Relaxed surfaces of PtGaGe (F-43m)

Miller indices refer to the conventional cell with roughly a = 5.9 Å. A slab's termination, or an adsorbate's site, needn't be the most stable one. Unless it was free, the lattice is the bulk crystal's, which may come from another functional.

A (111) slab (5 Ga, 5 Ge and 5 Pt atoms), relaxed in r2SCAN with the first 7 atoms held:
15
Lattice="4.2194 0 0 -2.1097 3.6541 0 0 0 29.7229" pbc="T T F"
Pt 0 2.436 11.416
Ge 2.11 1.218 12.278
Ga 0 2.436 14
Pt 2.11 1.218 14.861
Ge 0 0 15.723
Ga 2.11 1.218 17.445
Pt 0 0 18.307
Ga 2.11 1.218 7.257
Pt 0 0 8.021
Ge 0 2.436 8.814
Ga 0 0 10.59
Ge 0 2.436 19.223
Ga 0 0 20.912
Pt 0 2.436 21.768
Ge 2.11 1.218 22.552

A (331) slab (10 Ga, 10 Ge and 10 Pt atoms), relaxed in r2SCAN with the first 12 atoms held:
30
Lattice="4.2194 0 0 2.1097 9.1959 0 0 0 27.2249" pbc="T T F"
Ga 2.11 2.42 11.217
Pt 4.219 0.968 11.559
Ge 4.219 8.712 11.901
Ga 4.219 5.808 12.586
Pt 2.11 4.356 12.928
Ge 4.219 2.904 13.27
Ga 0 0 13.955
Pt 4.219 7.744 14.297
Ge 2.11 6.292 14.639
Ga 2.11 3.388 15.324
Pt 4.219 1.936 15.666
Ge 2.11 0.484 16.008
Ga 2.114 1.241 7.397
Pt 2.113 8.988 7.645
Ge 4.224 7.564 7.741
Ga 4.225 4.827 8.383
Pt 2.115 3.387 8.792
Ge 4.223 1.915 9.123
Ga 2.109 8.129 9.962
Pt 4.218 6.73 10.242
Ge 2.109 5.279 10.486
Ga 4.212 6.8 16.73
Pt 2.102 5.37 16.994
Ge 4.214 3.919 17.333
Ga 4.209 0.905 18.042
Pt 4.208 8.686 18.447
Ge 2.1 7.259 18.814
Ga 2.099 4.358 19.379
Pt 4.208 2.894 19.611
Ge 2.097 1.516 19.985

A (110) slab (7 Ga, 7 Ge and 7 Pt atoms), relaxed in r2SCAN:
21
Lattice="4.2194 0 0 0 5.9671 0 0 0 26.8781" pbc="T T F"
Ge 2.11 4.46 7.044
Ga 2.11 1.412 7.17
Pt 0 5.9 7.196
Ge 0 1.502 9.187
Pt 2.11 3.004 9.219
Ga 0 4.451 9.238
Pt 0 0.031 11.31
Ga 2.11 1.513 11.345
Ge 2.11 4.512 11.316
Ge 0 1.527 13.439
Pt 2.11 3.035 13.439
Ga 0 4.522 13.439
Ga 2.11 1.513 15.533
Pt 0 0.031 15.568
Ge 2.11 4.512 15.562
Ga 0 4.451 17.64
Ge 0 1.502 17.691
Pt 2.11 3.004 17.659
Ga 2.11 1.412 19.708
Pt 0 5.9 19.682
Ge 2.11 4.46 19.834

A (211) slab (10 Ga, 10 Ge and 10 Pt atoms), relaxed in r2SCAN with the first 12 atoms held:
30
Lattice="4.2194 0 0 0 10.3353 0 0 0 25.1822" pbc="T T F"
Pt 2.11 0 10.764
Ge 2.11 2.584 10.764
Ga 2.11 7.751 10.764
Ga 0 4.306 11.982
Pt 0 6.89 11.982
Ge 0 9.474 11.982
Ga 2.11 0.861 13.2
Pt 2.11 3.445 13.2
Ge 2.11 6.029 13.2
Pt 0 0 14.418
Ge 0 2.584 14.418
Ga 0 7.751 14.418
Ge 0 2.468 7.129
Ga 0 7.709 7.354
Pt 0 10.287 7.352
Ga 2.11 4.154 8.054
Ge 2.11 9.439 8.307
Pt 2.11 6.739 8.381
Pt 0 3.425 9.532
Ga 0 0.898 9.623
Ge 0 5.935 9.579
Ga 2.11 4.361 15.636
Pt 2.11 6.905 15.647
Ge 2.11 9.47 15.572
Ga 0 0.993 16.812
Pt 0 3.572 16.843
Ge 0 6.131 16.993
Pt 2.11 0.15 17.809
Ge 2.11 2.675 17.97
Ga 2.11 7.973 18.09
